Relaxed surfaces of Sc3MgAg4 (P4/mmm)

Miller indices refer to the conventional cell with roughly a = 3.4 Å, c = 13.6 Å. A slab's termination, or an adsorbate's site, needn't be the most stable one. Unless it was free, the lattice is the bulk crystal's, which may come from another functional.

A (110) slab (16 Ag, 4 Mg and 12 Sc atoms), relaxed in r2SCAN:
32
Lattice="4.7946 0 0 0 13.5793 0 0 0 22.0919" pbc="T T F"
Sc 2.397 0 7.403
Sc 2.397 3.463 7.398
Sc 2.397 10.117 7.398
Mg 2.397 6.79 7.478
Ag 0 1.721 7.618
Ag 0 5.21 7.635
Ag 0 8.369 7.635
Ag 0 11.859 7.618
Ag 2.397 1.742 9.692
Ag 2.397 11.837 9.692
Ag 2.397 5.074 9.795
Ag 2.397 8.505 9.795
Sc 0 0 9.88
Sc 0 3.418 9.856
Sc 0 10.161 9.856
Mg 0 6.79 9.971
Mg 2.397 6.79 12.121
Sc 2.397 0 12.212
Sc 2.397 3.418 12.236
Sc 2.397 10.161 12.236
Ag 0 5.074 12.297
Ag 0 8.505 12.297
Ag 0 1.742 12.4
Ag 0 11.837 12.4
Ag 2.397 1.721 14.474
Ag 2.397 5.21 14.457
Ag 2.397 8.369 14.457
Ag 2.397 11.859 14.474
Mg 0 6.79 14.614
Sc 0 0 14.689
Sc 0 3.463 14.694
Sc 0 10.117 14.694

A (110) slab with O added as an adsorbate (32 Ag, 8 Mg, 1 O and 24 Sc atoms), relaxed in r2SCAN with the first 32 atoms held:
65
Lattice="9.5893 0 0 0 13.5793 0 0 0 22.0919" pbc="T T F"
Sc 2.397 3.463 6.148
Sc 7.192 3.463 6.148
Sc 2.397 10.117 6.148
Sc 7.192 10.117 6.148
Sc 2.397 0 6.153
Sc 7.192 0 6.153
Mg 2.397 6.79 6.228
Mg 7.192 6.79 6.228
Ag 0 1.721 6.368
Ag 4.795 1.721 6.368
Ag 0 5.21 6.385
Ag 4.795 5.21 6.385
Ag 0 8.369 6.385
Ag 4.795 8.369 6.385
Ag 0 11.859 6.368
Ag 4.795 11.859 6.368
Ag 2.397 1.742 8.442
Ag 7.192 1.742 8.442
Ag 2.397 11.837 8.442
Ag 7.192 11.837 8.442
Ag 2.397 5.074 8.545
Ag 7.192 5.074 8.545
Ag 2.397 8.505 8.545
Ag 7.192 8.505 8.545
Sc 0 0 8.63
Sc 4.795 0 8.63
Sc 0 3.418 8.606
Sc 4.795 3.418 8.606
Sc 0 10.161 8.606
Sc 4.795 10.161 8.606
Mg 0 6.79 8.721
Mg 4.795 6.79 8.721
Mg 2.404 6.788 10.864
Mg 7.186 6.788 10.864
Sc 2.373 13.557 10.948
Sc 7.216 13.557 10.948
Ag 4.795 1.745 11.048
Sc 2.368 3.427 10.972
Sc 7.222 3.427 10.972
Ag 4.795 5.078 11.021
Ag 4.795 8.507 11.032
Sc 2.385 10.156 10.983
Sc 7.205 10.156 10.983
Ag 0 1.729 11.137
Ag 0 5.099 11.075
Ag 0 8.474 11.055
Ag 4.795 11.808 11.109
Ag 0 11.851 11.171
Ag 2.54 1.717 13.155
Ag 7.05 1.717 13.155
Ag 2.381 5.195 13.198
Ag 7.209 5.195 13.198
Ag 2.391 8.364 13.198
Ag 7.199 8.364 13.198
Ag 2.388 11.849 13.215
Ag 7.201 11.849 13.215
Mg 4.795 6.79 13.337
Sc 4.795 3.503 13.403
Mg 0 6.778 13.389
Sc 0 10.107 13.435
Sc 4.795 10.113 13.428
Sc 4.795 13.521 13.39
Sc 0 0.129 13.613
Sc 0 3.318 13.622
O 0 1.725 14.63
